Relaxed crystal structures

HfP2O6F2 (P-3m1), relaxed in r2SCAN+D4:
{"group": "P-3m1", "cell": {"a": 5.426, "c": 5.884}, "sites": [["Hf", "1a", 0, 0, 0], ["P", "2d", "1/3", "2/3", 0.2683], ["O", "6i", 0.1788, 0.8212, 0.1999], ["F", "2d", "1/3", "2/3", 0.5313]]}

XeO2F2 (Fmm2), relaxed in r2SCAN+D4:
{"group": "Fmm2", "cell": {"a": 6.468, "b": 8.074, "c": 6.17}, "sites": [["Xe", "4a", 0, 0, 0], ["O", "8d", 0.2121, 0, 0.1724], ["F", "8c", 0, 0.2395, -0.0158]]}

MoO2F2 (Fmm2), relaxed in r2SCAN+D4:
{"group": "Fmm2", "cell": {"a": 5.543, "b": 8.289, "c": 5.613}, "sites": [["Mo", "4a", 0, 0, 0], ["O", "8d", 0.2426, 0, 0.1884], ["F", "8c", 0, 0.2146, -0.0908]]}

GeB2O3F2 (P31m), relaxed in r2SCAN+D4:
{"group": "P31m", "cell": {"a": 4.416, "c": 4.594}, "sites": [["Ge", "1a", 0, 0, 0], ["B", "2b", "1/3", "2/3", 0.3721], ["O", "3c", 0.3752, 0, 0.2631], ["F", "2b", "1/3", "2/3", 0.6752]]}

BOF (Amm2), relaxed in r2SCAN+D4:
{"group": "Amm2", "cell": {"a": 2.403, "b": 5.416, "c": 4.886}, "sites": [["B", "2a", 0, 0, 0], ["F", "2a", 0, 0, 0.2721], ["O", "2b", 0.5, 0, 0.8643]]}

BOF (Pmc21), relaxed in r2SCAN+D4:
{"group": "Pmc2_1", "cell": {"a": 2.399, "b": 5.601, "c": 4.687}, "sites": [["B", "2a", 0, 0.2343, 0], ["F", "2a", 0, 0.342, 0.253], ["O", "2b", 0.5, 0.1782, 0.8748]]}

CdB2O3F2 (P31m), relaxed in r2SCAN+D4:
{"group": "P31m", "cell": {"a": 4.39, "c": 4.384}, "sites": [["Cd", "1a", 0, 0, 0], ["B", "2b", "1/3", "2/3", 0.4491], ["O", "3c", 0.3762, 0, 0.3539], ["F", "2b", "1/3", "2/3", 0.7884]]}

NbO2F (Amm2), relaxed in r2SCAN+D4:
{"group": "Amm2", "cell": {"a": 4.068, "b": 5.477, "c": 5.522}, "sites": [["Nb", "2a", 0, 0, 0], ["F", "2b", 0.5, 0, -0.0381], ["O", "4d", 0, 0.2528, 0.2101]]}

NbO2F (Pma2), relaxed in r2SCAN+D4:
{"group": "Pma2", "cell": {"a": 5.625, "b": 5.61, "c": 3.793}, "sites": [["Nb", "2c", 0.25, 0.2751, 0.05], ["F", "2a", 0, 0, 0.0284], ["O", "2b", 0, 0.5, 0.0345], ["O", "2c", 0.25, 0.222, 0.5326]]}

BOF (P3m1), relaxed in r2SCAN+D4:
{"group": "P3m1", "cell": {"a": 2.494, "c": 4.469}, "sites": [["O", "1a", 0, 0, 0], ["B", "1b", "1/3", "2/3", 0.1134], ["F", "1b", "1/3", "2/3", 0.4129]]}

GeB2O3F2 (P31m), relaxed in r2SCAN:
{"group": "P31m", "cell": {"a": 4.425, "c": 4.675}, "sites": [["Ge", "1a", 0, 0, 0], ["B", "2b", "1/3", "2/3", 0.3643], ["O", "3c", 0.3759, 0, 0.2562], ["F", "2b", "1/3", "2/3", 0.6615]]}

GeB2O3F2 (C2/m), relaxed in r2SCAN+D4:
{"group": "C2/m", "cell": {"a": 4.431, "b": 7.645, "c": 11.259, "beta": 88.18}, "sites": [["Ge", "4i", 0.2354, 0, 0.1283], ["O", "4i", 0.6016, 0, 0.2223], ["O", "8j", 0.0398, 0.1873, 0.2213], ["B", "8j", 0.2232, 0.3334, 0.2727], ["F", "8j", 0.2152, 0.3328, 0.3905]]}
